Relaxed structures from a DFT study of P substituting for Si at the Σ5 (310)[001] symmetric tilt grain boundary in fluorite CoSi2

They can include metastable forms and reference structures, such as a clean host or a free molecule. Learned potentials proposed many of the starting structures, and made any amorphous part.

A periodic cell (Co58PSi115), relaxed in r2SCAN with the first 30 atoms held:
174
Lattice="10.6311 0 0 0 8.4046 0 0 0 24.8159" pbc="T T T"
Co 2.725 0.786 0.029
Si 3.656 7.072 0.006
Co 8.019 0.847 0.064
Si 0.061 6.964 0.959
Si 1.296 2.67 1.147
Si 9.299 2.707 1.142
Si 6.72 2.503 1.173
Si 3.938 2.69 1.153
Co 5.468 6.508 1.215
Co 7.831 4.404 1.833
Si 4.041 0.046 1.969
Si 6.635 0.032 1.978
Si 9.235 0.237 1.963
Si 1.421 0.259 1.953
Co 2.629 4.325 1.968
Co 8.079 4.057 22.852
Si 1.355 8.123 22.975
Si 9.35 8.109 22.986
Si 1.401 2.174 23.518
Si 9.254 2.189 23.509
Co 5.449 6.568 23.541
Si 6.733 2.352 23.583
Si 3.936 2.537 23.591
Co 0.077 6.292 23.7
Co 10.608 3.738 24.37
Si 6.377 4.64 24.621
Co 4.04 4.792 24.641
Si 8.87 5.306 24.746
Si 1.798 5.151 24.792
Si 7.248 7.15 24.793
Co 5.315 1.776 2.721
Co 10.606 1.853 2.804
Si 1.355 5.992 2.817
Si 9.258 5.999 2.779
Si 3.976 5.968 2.875
Si 6.676 6.006 3.004
Si 9.235 3.53 3.616
Co 2.654 7.717 3.632
Si 1.339 3.508 3.663
Si 3.981 3.471 3.669
Si 6.614 3.482 3.655
Co 8 7.726 3.669
Co 10.596 5.189 4.444
Si 1.313 0.987 4.492
Si 3.997 0.982 4.493
Si 6.621 0.977 4.506
Si 9.305 1.005 4.508
Co 5.303 5.147 4.561
Co 2.659 2.645 5.343
Co 7.95 2.664 5.323
Si 1.316 6.864 5.319
Si 3.978 6.863 5.338
Si 9.302 6.873 5.344
Si 6.634 6.876 5.367
Si 1.315 4.352 6.144
Co 5.303 0.148 6.202
Co 10.622 0.148 6.171
Si 3.968 4.317 6.209
Si 6.644 4.333 6.219
Si 9.291 4.348 6.161
Si 1.318 1.825 7.024
Si 9.28 1.834 7.034
Co 2.647 6.022 7.014
Co 7.97 6.04 7.02
Si 3.958 1.811 7.064
Si 6.647 1.822 7.063
Co 0.007 3.525 7.847
Si 1.324 7.704 7.811
Si 9.271 7.738 7.839
Co 5.312 3.505 7.915
Si 3.98 7.692 7.871
Si 6.621 7.697 7.895
Si 1.3 5.231 8.679
Si 3.936 5.163 8.698
Si 6.689 5.166 8.69
Si 9.345 5.25 8.66
Co 2.585 0.939 8.764
Co 7.966 0.969 8.782
Si 3.896 2.695 9.485
Si 9.327 2.654 9.514
Co -0.001 7.044 9.547
Si 1.278 2.67 9.56
Si 6.664 2.744 9.644
Co 5.304 6.787 9.616
Si 3.968 0.086 10.343
Co 8.142 4.385 10.349
Si 6.594 0.087 10.374
Co 2.564 4.355 10.43
Si 1.293 0.273 10.598
Si 9.263 0.268 10.589
Co 5.175 1.835 11.132
Si 1.373 6.208 11.097
Si 9.219 6.227 11.101
Si 6.676 5.88 11.179
Si 3.9 6.057 11.171
Co 10.561 2.054 11.403
Co 0.012 4.662 11.966
Co 6.577 3.618 12.227
Si 4.243 3.765 12.207
Si 1.774 3.143 12.3
Si 8.811 3.285 12.333
Si 3.377 1.252 12.388
Si 6.978 1.335 12.407
Co 7.894 7.617 12.44
Co 2.615 7.552 12.475
P 10.582 1.401 13.458
Si 1.323 5.702 13.545
Si 9.327 5.746 13.546
Co 5.167 1.885 13.619
Si 6.689 5.71 13.557
Si 3.905 5.894 13.581
Co 2.771 3.993 14.24
Si 9.188 8.157 14.349
Co 8.012 4.068 14.36
Si 1.408 8.175 14.363
Si 4.001 8.369 14.385
Si 6.58 8.359 14.373
Co 5.314 6.621 15.126
Si 1.385 2.411 15.211
Si 9.267 2.414 15.227
Co 0.017 6.574 15.191
Si 6.646 2.443 15.276
Si 3.963 2.404 15.405
Co 7.973 0.697 16.029
Si 1.383 4.891 16.02
Co 2.632 0.685 16.068
Si 4.008 4.922 16.055
Si 6.652 4.933 16.066
Si 9.29 4.908 16.058
Co 0.028 3.214 16.831
Si 1.322 7.409 16.906
Si 4.008 7.431 16.909
Si 6.629 7.429 16.895
Si 9.313 7.428 16.892
Co 5.326 3.266 16.965
Si 1.33 1.536 17.748
Si 6.651 1.547 17.743
Si 9.306 1.546 17.723
Co 2.678 5.746 17.723
Co 7.968 5.766 17.741
Si 3.994 1.535 17.772
Si 9.306 4.049 18.53
Si 1.339 4.054 18.549
Si 3.983 4.076 18.624
Si 6.66 4.091 18.613
Co 0.005 8.267 18.572
Co 5.325 8.263 18.603
Co 2.657 2.37 19.428
Co 7.979 2.386 19.424
Si 1.348 6.58 19.422
Si 9.305 6.587 19.419
Si 3.988 6.585 19.46
Si 6.663 6.594 19.463
Si 1.356 0.669 20.249
Si 9.303 0.701 20.225
Co 10.618 4.875 20.213
Si 4.01 0.716 20.299
Si 6.642 0.719 20.28
Co 5.315 4.895 20.326
Si 1.278 3.16 21.064
Si 3.926 3.246 21.109
Si 6.696 3.245 21.115
Si 9.331 3.176 21.084
Co 2.673 7.44 21.172
Co 8.029 7.468 21.159
Si 1.32 5.746 21.847
Si 6.732 5.712 21.897
Si 9.332 5.726 21.912
Co -0.001 1.368 21.959
Co 5.316 1.627 22.034
Si 3.962 5.663 22.054
Co 2.457 4.042 22.775
Si 4.029 8.317 22.782
Si 6.659 8.319 22.752

A periodic cell (Co58PSi115), relaxed in r2SCAN with the first 30 atoms held:
174
Lattice="10.6311 0 0 0 8.4046 0 0 0 24.8159" pbc="T T T"
Co 2.725 0.786 0.029
Si 3.656 7.072 0.006
Co 8.019 0.847 0.064
Si 0.061 6.964 0.959
Si 1.296 2.67 1.147
Si 9.299 2.707 1.142
Si 6.72 2.503 1.173
Si 3.938 2.69 1.153
Co 5.468 6.508 1.215
Co 7.831 4.404 1.833
Si 4.041 0.046 1.969
Si 6.635 0.032 1.978
Si 9.235 0.237 1.963
Si 1.421 0.259 1.953
Co 2.629 4.325 1.968
Co 8.079 4.057 22.852
Si 1.355 8.123 22.975
Si 9.35 8.109 22.986
Si 1.401 2.174 23.518
Si 9.254 2.189 23.509
Co 5.449 6.568 23.541
Si 6.733 2.352 23.583
Si 3.936 2.537 23.591
Co 0.077 6.292 23.7
Co 10.608 3.738 24.37
Si 6.377 4.64 24.621
Co 4.04 4.792 24.641
Si 8.87 5.306 24.746
Si 1.798 5.151 24.792
Si 7.248 7.15 24.793
Co 5.315 1.775 2.719
Co 10.606 1.853 2.804
Si 1.356 5.993 2.815
Si 9.258 6 2.775
Si 3.975 5.969 2.874
Si 6.678 6.007 3.003
Si 9.235 3.531 3.614
Co 2.654 7.716 3.633
Si 1.339 3.509 3.66
Si 3.983 3.472 3.666
Si 6.613 3.482 3.652
Co 8.001 7.725 3.67
Co 10.597 5.192 4.439
Si 1.313 0.985 4.492
Si 3.997 0.98 4.49
Si 6.623 0.976 4.502
Si 9.306 1.004 4.508
Co 5.303 5.147 4.558
Co 2.663 2.646 5.339
Co 7.947 2.666 5.319
Si 1.319 6.862 5.323
Si 3.975 6.859 5.341
Si 9.299 6.871 5.348
Si 6.636 6.872 5.367
Si 1.323 4.358 6.132
Si 9.284 4.354 6.149
Co 5.305 0.145 6.194
Co 10.621 0.142 6.174
Si 3.97 4.319 6.208
Si 6.642 4.334 6.22
Si 1.323 1.819 7.012
Si 9.277 1.828 7.021
Co 2.647 6.019 7.027
Co 7.967 6.039 7.03
Si 3.969 1.815 7.055
Si 6.637 1.826 7.054
Co 0.009 3.527 7.81
Si 1.318 7.706 7.829
Co 5.311 3.516 7.916
Si 3.988 7.685 7.864
Si 6.615 7.693 7.896
Si 9.272 7.738 7.851
Co 2.608 0.938 8.742
Si 1.301 5.218 8.688
Si 3.932 5.16 8.716
Si 6.694 5.162 8.706
Si 9.341 5.232 8.664
Co 7.948 0.971 8.768
Si 1.305 2.676 9.5
Si 3.908 2.692 9.487
Si 9.312 2.66 9.453
Si 6.644 2.732 9.649
Co 5.303 6.79 9.635
Co 10.621 7.008 9.553
Si 3.953 0.093 10.332
Si 6.597 0.095 10.377
Co 8.15 4.357 10.373
Si 1.256 0.279 10.53
Co 2.562 4.322 10.469
Si 9.276 0.276 10.556
Si 1.38 6.205 11.104
Si 9.219 6.219 11.114
Co 5.159 1.831 11.162
Si 6.688 5.876 11.187
Si 3.889 6.061 11.177
Co 10.583 2.108 11.288
Co 0.022 4.67 11.97
Co 6.58 3.618 12.248
Si 4.258 3.829 12.248
Si 1.813 3.031 12.348
P 3.44 1.199 12.383
Si 6.986 1.339 12.413
Si 8.839 3.24 12.379
Co 7.908 7.625 12.435
Co 2.614 7.583 12.459
Si 10.593 1.436 13.355
Si 1.319 5.718 13.547
Co 5.147 1.847 13.614
Si 6.692 5.722 13.564
Si 9.329 5.744 13.556
Si 3.896 5.923 13.585
Co 2.774 4.032 14.238
Co 8.004 4.082 14.37
Si 1.386 8.167 14.378
Si 9.207 8.159 14.36
Si 3.988 8.368 14.406
Si 6.589 8.36 14.376
Co 5.314 6.634 15.127
Si 1.375 2.417 15.17
Si 9.277 2.414 15.213
Co 0.016 6.564 15.214
Si 6.639 2.443 15.265
Si 3.948 2.421 15.399
Co 7.972 0.699 16.033
Si 1.389 4.886 16.025
Co 2.628 0.688 16.065
Si 4.009 4.932 16.058
Si 6.644 4.934 16.069
Si 9.287 4.901 16.065
Co 0.032 3.216 16.84
Si 1.325 7.407 16.913
Si 4.006 7.435 16.917
Si 6.63 7.434 16.898
Si 9.308 7.426 16.899
Co 5.319 3.266 16.96
Si 1.33 1.538 17.748
Si 9.307 1.549 17.723
Si 6.648 1.551 17.74
Co 2.683 5.747 17.73
Co 7.961 5.764 17.743
Si 3.991 1.539 17.768
Si 9.301 4.048 18.532
Si 1.343 4.054 18.549
Si 3.986 4.076 18.628
Si 6.653 4.09 18.615
Co 0.005 8.268 18.575
Co 5.325 8.267 18.605
Co 2.657 2.37 19.429
Co 7.977 2.387 19.425
Si 1.347 6.581 19.424
Si 9.304 6.587 19.419
Si 3.99 6.587 19.465
Si 6.661 6.596 19.467
Si 1.355 0.671 20.248
Si 9.303 0.703 20.223
Co 10.617 4.875 20.211
Si 4.009 0.717 20.3
Si 6.642 0.721 20.281
Co 5.315 4.898 20.331
Si 1.279 3.161 21.065
Si 3.925 3.247 21.109
Si 6.695 3.245 21.116
Si 9.33 3.176 21.084
Co 2.671 7.442 21.173
Co 8.03 7.47 21.159
Si 1.319 5.745 21.847
Si 6.733 5.713 21.898
Si 9.333 5.726 21.912
Co 10.63 1.368 21.96
Co 5.316 1.628 22.035
Si 3.959 5.663 22.056
Co 2.456 4.041 22.776
Si 4.029 8.318 22.783
Si 6.658 8.32 22.752

A periodic cell (Co58PSi115), relaxed in r2SCAN with the first 30 atoms held:
174
Lattice="10.6311 0 0 0 8.4046 0 0 0 24.8159" pbc="T T T"
Co 2.725 0.786 0.029
Si 3.656 7.072 0.006
Co 8.019 0.847 0.064
Si 0.061 6.964 0.959
Si 1.296 2.67 1.147
Si 9.299 2.707 1.142
Si 6.72 2.503 1.173
Si 3.938 2.69 1.153
Co 5.468 6.508 1.215
Co 7.831 4.404 1.833
Si 4.041 0.046 1.969
Si 6.635 0.032 1.978
Si 9.235 0.237 1.963
Si 1.421 0.259 1.953
Co 2.629 4.325 1.968
Co 8.079 4.057 22.852
Si 1.355 8.123 22.975
Si 9.35 8.109 22.986
Si 1.401 2.174 23.518
Si 9.254 2.189 23.509
Co 5.449 6.568 23.541
Si 6.733 2.352 23.583
Si 3.936 2.537 23.591
Co 0.077 6.292 23.7
Co 10.608 3.738 24.37
Si 6.377 4.64 24.621
Co 4.04 4.792 24.641
Si 8.87 5.306 24.746
Si 1.798 5.151 24.792
Si 7.248 7.15 24.793
Co 5.315 1.776 2.719
Co 10.606 1.854 2.804
Si 1.357 5.995 2.814
Si 9.258 6 2.776
Si 3.975 5.97 2.873
Si 6.679 6.008 3.003
Si 9.235 3.532 3.613
Co 2.654 7.718 3.632
Si 1.339 3.51 3.66
Si 3.984 3.473 3.666
Si 6.613 3.483 3.651
Co 8.001 7.727 3.669
Co 10.598 5.194 4.439
Si 1.313 0.988 4.492
Si 3.997 0.982 4.491
Si 6.622 0.977 4.502
Si 9.307 1.004 4.508
Co 5.303 5.15 4.556
Co 2.664 2.647 5.339
Co 7.946 2.667 5.318
Si 1.319 6.866 5.32
Si 3.978 6.864 5.338
Si 9.301 6.875 5.345
Si 6.636 6.875 5.367
Si 1.327 4.362 6.131
Si 9.285 4.356 6.145
Co 5.304 0.148 6.197
Co 10.623 0.144 6.175
Si 3.97 4.323 6.208
Si 6.642 4.338 6.216
Si 1.325 1.822 7.015
Si 9.278 1.83 7.017
Co 2.649 6.029 7.019
Co 7.972 6.04 7.025
Si 3.969 1.82 7.062
Si 6.637 1.828 7.054
Co 0.009 3.531 7.806
Si 1.321 7.711 7.827
Si 9.276 7.741 7.85
Co 5.313 3.52 7.914
Si 3.988 7.692 7.873
Si 6.618 7.691 7.888
Si 1.297 5.229 8.674
Si 3.933 5.166 8.706
Si 6.702 5.162 8.704
Si 9.344 5.24 8.662
Co 2.607 0.944 8.75
Co 7.95 0.971 8.768
Si 9.306 2.667 9.439
Si 1.3 2.685 9.507
Si 3.913 2.699 9.505
Si 6.655 2.744 9.631
Co 5.316 6.783 9.63
Co 10.626 7.019 9.56
Si 3.964 0.083 10.344
Si 6.607 0.09 10.366
Co 2.554 4.356 10.439
Co 8.162 4.359 10.379
Si 9.291 0.283 10.54
Si 1.28 0.296 10.559
Co 5.185 1.813 11.145
Si 1.394 6.228 11.1
Si 9.203 6.242 11.116
Si 6.681 5.863 11.188
Si 3.903 6.055 11.178
Co 10.546 2.116 11.287
Co 0.022 4.691 11.934
Si 4.236 3.749 12.19
Si 1.748 3.114 12.33
Co 6.608 3.558 12.253
Si 3.36 1.257 12.385
P 6.87 1.271 12.415
Si 8.858 3.27 12.403
Co 7.887 7.651 12.431
Co 2.613 7.559 12.477
Si 10.547 1.433 13.356
Si 1.328 5.697 13.545
Co 5.159 1.863 13.618
Si 6.683 5.715 13.564
Si 9.34 5.731 13.553
Si 3.911 5.892 13.579
Co 2.788 3.998 14.239
Co 7.996 4.092 14.376
Si 9.208 8.14 14.369
Si 1.387 8.172 14.37
Si 3.983 8.361 14.387
Si 6.582 8.356 14.395
Co 5.313 6.625 15.128
Si 1.366 2.402 15.178
Si 9.267 2.416 15.214
Co 0.023 6.55 15.209
Si 6.644 2.452 15.284
Si 3.956 2.399 15.409
Co 7.966 0.694 16.03
Si 1.391 4.873 16.022
Co 2.625 0.68 16.075
Si 4.011 4.918 16.058
Si 6.642 4.934 16.082
Si 9.287 4.898 16.071
Co 0.028 3.21 16.842
Si 1.322 7.399 16.913
Si 4.004 7.429 16.912
Si 6.628 7.424 16.905
Si 9.311 7.42 16.897
Co 5.322 3.259 16.973
Si 6.649 1.545 17.747
Si 9.304 1.542 17.724
Co 2.682 5.739 17.725
Si 1.327 1.534 17.751
Si 3.99 1.532 17.775
Co 7.964 5.761 17.751
Si 9.301 4.044 18.535
Si 1.341 4.05 18.551
Si 3.985 4.072 18.632
Si 6.654 4.088 18.621
Co 0.003 8.263 18.575
Co 5.323 8.261 18.605
Co 2.655 2.367 19.432
Co 7.977 2.382 19.427
Si 1.348 6.576 19.422
Si 9.305 6.585 19.424
Si 3.987 6.582 19.464
Si 6.66 6.593 19.47
Si 1.354 0.667 20.248
Si 9.303 0.699 20.225
Co 10.617 4.873 20.213
Si 4.008 0.714 20.301
Si 6.64 0.717 20.282
Co 5.313 4.896 20.335
Si 1.277 3.158 21.066
Si 3.924 3.245 21.111
Si 6.695 3.244 21.116
Si 9.331 3.174 21.085
Co 2.671 7.439 21.173
Co 8.028 7.468 21.161
Si 1.319 5.744 21.847
Si 6.733 5.711 21.9
Si 9.333 5.725 21.913
Co 10.63 1.367 21.96
Co 5.316 1.627 22.035
Si 3.958 5.661 22.058
Co 2.455 4.041 22.777
Si 4.028 8.316 22.782
Si 6.658 8.32 22.754

A periodic cell (Co58PSi115), relaxed in r2SCAN with the first 30 atoms held:
174
Lattice="10.6311 0 0 0 8.4046 0 0 0 24.8159" pbc="T T T"
Co 2.725 0.786 0.029
Si 3.656 7.072 0.006
Co 8.019 0.847 0.064
Si 0.061 6.964 0.959
Si 1.296 2.67 1.147
Si 9.299 2.707 1.142
Si 6.72 2.503 1.173
Si 3.938 2.69 1.153
Co 5.468 6.508 1.215
Co 7.831 4.404 1.833
Si 4.041 0.046 1.969
Si 6.635 0.032 1.978
Si 9.235 0.237 1.963
Si 1.421 0.259 1.953
Co 2.629 4.325 1.968
Co 8.079 4.057 22.852
Si 1.355 8.123 22.975
Si 9.35 8.109 22.986
Si 1.401 2.174 23.518
Si 9.254 2.189 23.509
Co 5.449 6.568 23.541
Si 6.733 2.352 23.583
Si 3.936 2.537 23.591
Co 0.077 6.292 23.7
Co 10.608 3.738 24.37
Si 6.377 4.64 24.621
Co 4.04 4.792 24.641
Si 8.87 5.306 24.746
Si 1.798 5.151 24.792
Si 7.248 7.15 24.793
Co 5.316 1.776 2.719
Co 10.607 1.854 2.803
Si 1.359 5.995 2.814
Si 9.26 5.999 2.775
Si 3.978 5.968 2.874
Si 6.68 6.008 3.003
Si 9.238 3.532 3.613
Co 2.658 7.717 3.633
Si 1.343 3.509 3.66
Si 3.987 3.473 3.665
Si 6.616 3.482 3.652
Co 8.003 7.726 3.669
Co 10.601 5.193 4.438
Si 1.32 0.99 4.488
Si 4.003 0.98 4.492
Si 6.627 0.978 4.502
Si 9.309 1.004 4.505
Co 5.308 5.148 4.558
Co 2.67 2.648 5.338
Co 7.952 2.666 5.319
Si 1.325 6.862 5.321
Si 3.983 6.862 5.34
Si 9.306 6.875 5.343
Si 6.642 6.872 5.369
Si 1.331 4.362 6.128
Si 9.291 4.355 6.148
Co 5.313 0.146 6.197
Co 10.63 0.147 6.166
Si 3.979 4.319 6.21
Si 6.65 4.338 6.218
Si 1.33 1.822 7.008
Si 9.288 1.831 7.018
Co 2.657 6.021 7.024
Co 7.979 6.041 7.026
Si 3.98 1.817 7.054
Si 6.65 1.823 7.058
Co 0.018 3.535 7.81
Si 1.333 7.711 7.815
Si 9.285 7.738 7.841
Co 5.327 3.515 7.919
Si 3.998 7.687 7.871
Si 6.628 7.694 7.896
Co 2.617 0.941 8.742
Si 1.309 5.23 8.685
Si 3.941 5.162 8.711
Si 6.716 5.16 8.705
Si 9.358 5.249 8.663
Co 7.971 0.965 8.771
Si 1.307 2.671 9.477
Si 3.919 2.694 9.484
Si 9.329 2.651 9.457
Co 0.009 7.044 9.549
Si 6.679 2.737 9.645
Co 5.322 6.778 9.63
Si 3.984 0.094 10.335
Si 6.616 0.086 10.38
Co 8.184 4.354 10.37
Co 2.561 4.329 10.466
Si 1.292 0.283 10.561
Si 9.293 0.279 10.575
Co 5.187 1.841 11.131
Si 1.371 6.21 11.099
Si 9.272 6.195 11.117
Si 6.713 5.868 11.182
Si 3.894 6.069 11.172
Co 10.596 2.119 11.312
Co 0.088 4.642 12.038
P 1.837 3.076 12.219
Co 6.617 3.611 12.242
Si 4.322 3.804 12.214
Si 3.379 1.276 12.367
Si 6.973 1.327 12.416
Si 8.853 3.252 12.392
Co 7.926 7.61 12.435
Co 2.603 7.59 12.457
Si 10.546 1.436 13.384
Co 5.145 1.902 13.612
Si 6.694 5.713 13.561
Si 1.335 5.775 13.574
Si 9.333 5.75 13.569
Si 3.887 5.901 13.573
Co 2.724 3.977 14.178
Co 8.011 4.088 14.382
Si 1.392 8.197 14.373
Si 9.197 8.158 14.374
Si 3.987 8.383 14.383
Si 6.581 8.356 14.375
Co 5.298 6.622 15.115
Si 1.342 2.396 15.215
Si 9.258 2.415 15.243
Co 0.019 6.579 15.227
Si 6.641 2.447 15.269
Si 3.924 2.407 15.389
Co 7.952 0.695 16.045
Si 1.369 4.874 16.02
Si 3.984 4.917 16.03
Co 2.627 0.68 16.084
Si 6.635 4.935 16.07
Si 9.286 4.91 16.078
Co 0.014 3.216 16.866
Co 5.3 3.267 16.945
Si 1.32 7.409 16.927
Si 4.001 7.427 16.909
Si 6.612 7.425 16.895
Si 9.299 7.429 16.908
Si 9.293 1.543 17.735
Si 6.631 1.555 17.745
Co 2.674 5.734 17.716
Co 7.95 5.766 17.748
Si 1.321 1.535 17.756
Si 3.987 1.537 17.772
Si 9.286 4.052 18.545
Si 1.338 4.053 18.56
Si 3.98 4.073 18.626
Si 6.639 4.087 18.608
Co 5.316 8.262 18.604
Co 10.628 8.266 18.585
Co 2.655 2.369 19.432
Co 7.963 2.386 19.429
Si 1.344 6.576 19.422
Si 9.297 6.585 19.423
Si 3.981 6.581 19.457
Si 6.652 6.594 19.47
Si 9.293 0.705 20.229
Co 10.612 4.876 20.218
Si 1.353 0.669 20.252
Si 4.006 0.715 20.302
Si 6.633 0.717 20.282
Co 5.308 4.896 20.329
Si 1.275 3.16 21.067
Si 3.922 3.245 21.111
Si 6.688 3.247 21.118
Si 9.325 3.175 21.084
Co 2.67 7.438 21.172
Co 8.023 7.468 21.161
Si 1.318 5.745 21.848
Si 6.728 5.709 21.898
Si 9.329 5.728 21.916
Co 10.628 1.367 21.961
Co 5.313 1.627 22.036
Si 3.958 5.662 22.057
Co 2.454 4.041 22.778
Si 4.027 8.315 22.782
Si 6.656 8.321 22.755

A periodic cell (Co58PSi115), relaxed in r2SCAN with the first 30 atoms held:
174
Lattice="10.6311 0 0 0 8.4046 0 0 0 24.8159" pbc="T T T"
Co 2.725 0.786 0.029
Si 3.656 7.072 0.006
Co 8.019 0.847 0.064
Si 0.061 6.964 0.959
Si 1.296 2.67 1.147
Si 9.299 2.707 1.142
Si 6.72 2.503 1.173
Si 3.938 2.69 1.153
Co 5.468 6.508 1.215
Co 7.831 4.404 1.833
Si 4.041 0.046 1.969
Si 6.635 0.032 1.978
Si 9.235 0.237 1.963
Si 1.421 0.259 1.953
Co 2.629 4.325 1.968
Co 8.079 4.057 22.852
Si 1.355 8.123 22.975
Si 9.35 8.109 22.986
Si 1.401 2.174 23.518
Si 9.254 2.189 23.509
Co 5.449 6.568 23.541
Si 6.733 2.352 23.583
Si 3.936 2.537 23.591
Co 0.077 6.292 23.7
Co 10.608 3.738 24.37
Si 6.377 4.64 24.621
Co 4.04 4.792 24.641
Si 8.87 5.306 24.746
Si 1.798 5.151 24.792
Si 7.248 7.15 24.793
Co 5.313 1.776 2.719
Co 10.605 1.854 2.803
Si 1.354 5.993 2.814
Si 9.255 6.001 2.775
Si 3.973 5.969 2.873
Si 6.675 6.006 3.004
Si 9.231 3.532 3.612
Co 2.651 7.717 3.631
Si 1.337 3.51 3.66
Si 3.979 3.472 3.667
Si 6.609 3.484 3.65
Co 7.996 7.726 3.67
Co 10.593 5.192 4.438
Si 1.311 0.988 4.489
Si 3.991 0.983 4.489
Si 6.614 0.976 4.505
Si 9.299 1.008 4.501
Co 5.298 5.148 4.558
Co 2.657 2.646 5.341
Co 7.94 2.668 5.317
Si 1.312 6.864 5.316
Si 3.97 6.86 5.339
Si 9.295 6.873 5.345
Si 6.628 6.876 5.367
Si 1.316 4.359 6.133
Si 9.279 4.356 6.146
Co 5.29 0.146 6.198
Co 10.616 0.149 6.164
Si 3.963 4.321 6.208
Si 6.634 4.335 6.22
Si 1.311 1.828 7.016
Si 6.626 1.827 7.047
Si 9.272 1.833 7.012
Co 2.64 6.023 7.019
Co 7.963 6.039 7.024
Si 3.95 1.812 7.065
Co -0.001 3.538 7.819
Si 1.315 7.706 7.805
Si 9.262 7.744 7.835
Co 5.3 3.511 7.919
Si 3.97 7.693 7.875
Si 6.605 7.692 7.889
Si 1.288 5.238 8.685
Si 3.919 5.161 8.707
Si 6.688 5.164 8.699
Si 9.341 5.259 8.664
Co 2.572 0.939 8.764
Co 7.938 0.971 8.76
Si 9.29 2.662 9.423
Si 1.269 2.672 9.535
Si 3.882 2.692 9.489
Co 10.623 7.067 9.549
Si 6.652 2.747 9.632
Co 5.293 6.78 9.624
Si 3.951 0.086 10.348
Si 6.58 0.09 10.36
Co 2.543 4.338 10.445
Co 8.165 4.378 10.381
Si 1.259 0.302 10.604
Si 9.252 0.288 10.562
Co 5.175 1.84 11.128
Si 1.331 6.185 11.107
Si 9.229 6.246 11.102
Si 6.68 5.893 11.178
Si 3.873 6.054 11.173
Co 10.485 2.131 11.333
Co 10.571 4.663 12.04
Co 6.604 3.604 12.226
Si 4.249 3.768 12.219
Si 1.743 3.098 12.335
P 8.784 3.279 12.283
Si 3.371 1.262 12.385
Si 6.95 1.303 12.404
Co 7.906 7.629 12.442
Co 2.591 7.557 12.46
Si 10.61 1.431 13.397
Co 5.166 1.901 13.615
Si 1.32 5.713 13.564
Si 6.696 5.702 13.554
Si 9.307 5.825 13.569
Si 3.9 5.904 13.577
Co 2.781 4.012 14.246
Co 8.073 4.049 14.302
Si 1.406 8.175 14.384
Si 9.204 8.183 14.376
Si 3.999 8.373 14.383
Si 6.591 8.36 14.387
Co 5.325 6.618 15.116
Si 1.385 2.412 15.209
Co 0.019 6.575 15.226
Si 6.67 2.446 15.262
Si 9.298 2.395 15.252
Si 3.959 2.408 15.405
Si 1.391 4.886 16.033
Si 6.675 4.921 16.042
Co 2.65 0.682 16.084
Co 7.967 0.694 16.054
Si 4.018 4.926 16.058
Si 9.304 4.892 16.056
Co 0.041 3.216 16.867
Co 5.343 3.268 16.949
Si 1.332 7.41 16.922
Si 4.023 7.426 16.909
Si 6.633 7.421 16.899
Si 9.313 7.426 16.912
Si 9.313 1.545 17.735
Co 2.691 5.746 17.728
Co 7.971 5.751 17.732
Si 1.34 1.532 17.759
Si 4.009 1.542 17.776
Si 6.651 1.549 17.751
Si 9.306 4.048 18.543
Si 1.356 4.057 18.561
Si 3.999 4.072 18.62
Si 6.66 4.088 18.616
Co 0.01 8.266 18.584
Co 5.331 8.261 18.606
Co 2.669 2.37 19.433
Co 7.979 2.386 19.43
Si 1.354 6.579 19.427
Si 9.307 6.582 19.418
Si 3.996 6.584 19.465
Si 6.669 6.589 19.461
Si 9.305 0.701 20.229
Co 10.623 4.875 20.219
Si 1.363 0.671 20.254
Si 4.016 0.713 20.302
Si 6.645 0.717 20.283
Co 5.32 4.895 20.33
Si 1.284 3.158 21.066
Si 3.932 3.247 21.112
Si 6.697 3.244 21.118
Si 9.335 3.176 21.087
Co 2.678 7.439 21.175
Co 8.032 7.465 21.158
Si 1.324 5.747 21.852
Si 6.734 5.711 21.898
Si 9.334 5.725 21.915
Co 0.001 1.367 21.962
Co 5.319 1.626 22.036
Si 3.963 5.66 22.056
Co 2.458 4.04 22.777
Si 4.031 8.318 22.785
Si 6.66 8.318 22.752
